Relaxed point defects in Co7Pt (Fm-3m)

Each is one defect in a periodic cell, named by the atoms that it adds and removes. Nearby atoms may have rearranged, and its site needn't be the most stable one. Unless it was free, the lattice is the bulk crystal's, which may come from another functional.

Ta in place of one Co atom (Co55Pt8Ta, net moment 105 μB), relaxed in r2SCAN:
64
Lattice="7.1815 0 -7.1815 -7.1815 -7.1815 0 0 7.1815 -7.1815" pbc="T T T"
Co 0.004 -1.778 -12.578
Ta 0.004 1.798 -12.566
Co 3.557 1.798 -12.566
Co 3.595 5.388 -12.566
Co 5.343 7.132 -12.561
Co 0.004 -3.586 -10.768
Co -1.793 -1.796 -10.767
Co -3.586 -0.002 -10.767
Pt 3.6 3.597 -10.767
Co 1.806 5.39 -10.769
Pt 0.004 -0.027 -10.741
Co -1.839 1.792 -10.719
Co 1.847 1.792 -10.719
Co 0.003 3.647 -10.717
Co 0.004 -5.396 -8.961
Co -1.793 -3.585 -8.978
Co -3.579 -1.793 -8.976
Co 0.004 -1.793 -8.975
Co 3.586 -1.793 -8.975
Co -5.375 -0.001 -8.977
Co -1.793 -0.002 -8.973
Co 1.801 -0.002 -8.973
Co 5.383 -0.001 -8.977
Co -3.587 1.797 -8.976
Co 0.004 1.81 -8.99
Co 3.595 1.797 -8.976
Co 1.806 3.595 -8.974
Co 0.003 5.388 -8.976
Co -3.586 -3.585 -7.184
Pt 0.004 -3.559 -7.209
Co -5.375 -1.795 -7.183
Co -1.793 -1.791 -7.184
Co 1.801 -1.79 -7.184
Co 5.383 -1.795 -7.183
Pt -3.581 -0.002 -7.184
Co 0.004 -0.001 -7.183
Pt 3.589 -0.002 -7.184
Co -1.794 1.799 -7.178
Co 1.802 1.799 -7.178
Co 5.343 1.803 -7.232
Pt 0.004 3.594 -7.181
Co 0.004 7.131 -7.233
Co -3.55 -5.384 -5.385
Co -5.38 -3.59 -5.386
Co -1.839 -3.537 -5.39
Co 1.847 -3.537 -5.39
Co -3.587 -1.794 -5.385
Co 0.004 -1.808 -5.373
Co -5.335 -0.05 -5.38
Co -1.794 0.004 -5.383
Co 1.802 0.004 -5.383
Co 0.004 1.798 -5.385
Co -1.794 3.591 -5.386
Co -5.38 -5.386 -3.591
Pt -3.592 -3.584 -3.585
Co -5.381 -1.796 -3.586
Co -1.799 -1.791 -3.587
Co -3.588 -0.002 -3.586
Pt 0.004 0.001 -3.588
Co -1.794 1.796 -3.591
Co -5.381 -3.585 -1.797
Co -1.799 -3.586 -1.792
Co -5.334 -5.379 -0.051
Co -3.588 -3.585 -0.002

Ta in place of one Pt atom (Co56Pt7Ta, net moment 106.4 μB), relaxed in r2SCAN:
64
Lattice="7.1815 0 -7.1815 -7.1815 -7.1815 0 0 7.1815 -7.1815" pbc="T T T"
Co 1.796 1.795 -14.357
Co 5.393 5.391 -14.357
Co 3.595 3.593 -14.34
Co -0.001 -1.79 -12.569
Co -1.789 -0.002 -12.569
Co 1.796 0.007 -12.569
Co 0.008 1.794 -12.569
Co -1.779 -1.78 -10.771
Pt 0.004 0.002 -10.771
Co 3.595 0.024 -10.771
Co -1.792 1.798 -10.771
Co 1.787 1.785 -10.771
Co 0.026 3.593 -10.771
Ta 3.595 3.593 -10.771
Co 7.164 3.593 -10.771
Co 3.595 7.162 -10.771
Co -0.001 -5.387 -8.973
Co -1.779 -3.589 -8.963
Co -3.587 -1.78 -8.963
Co -0.001 -1.79 -8.973
Co -5.385 -0.002 -8.973
Co -1.789 -0.002 -8.973
Co 1.796 0.007 -8.972
Co 5.393 0.007 -8.972
Co -3.587 1.798 -8.976
Co 0.008 1.794 -8.972
Co 3.595 1.785 -8.963
Co -1.792 3.593 -8.976
Co 1.786 3.593 -8.963
Co 0.008 5.392 -8.972
Co -1.789 -5.387 -7.185
Pt 0.004 -3.589 -7.18
Co -5.385 -1.79 -7.185
Co -1.789 -1.79 -7.185
Co 1.796 -1.79 -7.176
Co -7.177 0.002 -7.18
Pt -3.587 0.002 -7.18
Co 0.004 0.002 -7.18
Pt 3.595 0.002 -7.18
Co -1.788 1.794 -7.176
Co 1.796 1.795 -7.185
Pt 0.004 3.593 -7.18
Co 3.595 3.593 -7.202
Co -3.587 -5.383 -5.384
Co -5.382 -3.589 -5.384
Co -1.792 -3.589 -5.384
Co 1.787 -3.589 -5.397
Co -3.587 -1.794 -5.384
Co 0.008 -1.79 -5.388
Co 3.594 -1.781 -5.398
Co -1.788 0.007 -5.388
Co 1.796 -0.002 -5.388
Co -3.587 1.785 -5.397
Co 0 1.795 -5.388
Co -1.779 3.593 -5.398
Co -5.382 -5.384 -3.589
Pt -3.587 -3.589 -3.589
Co -5.381 -1.794 -3.589
Co -1.792 -1.794 -3.589
Co 1.786 -1.781 -3.589
Pt 0.004 0.002 -3.589
Co -1.779 1.785 -3.589
Co -5.382 -3.589 -1.794
Co -3.587 -1.794 -1.795
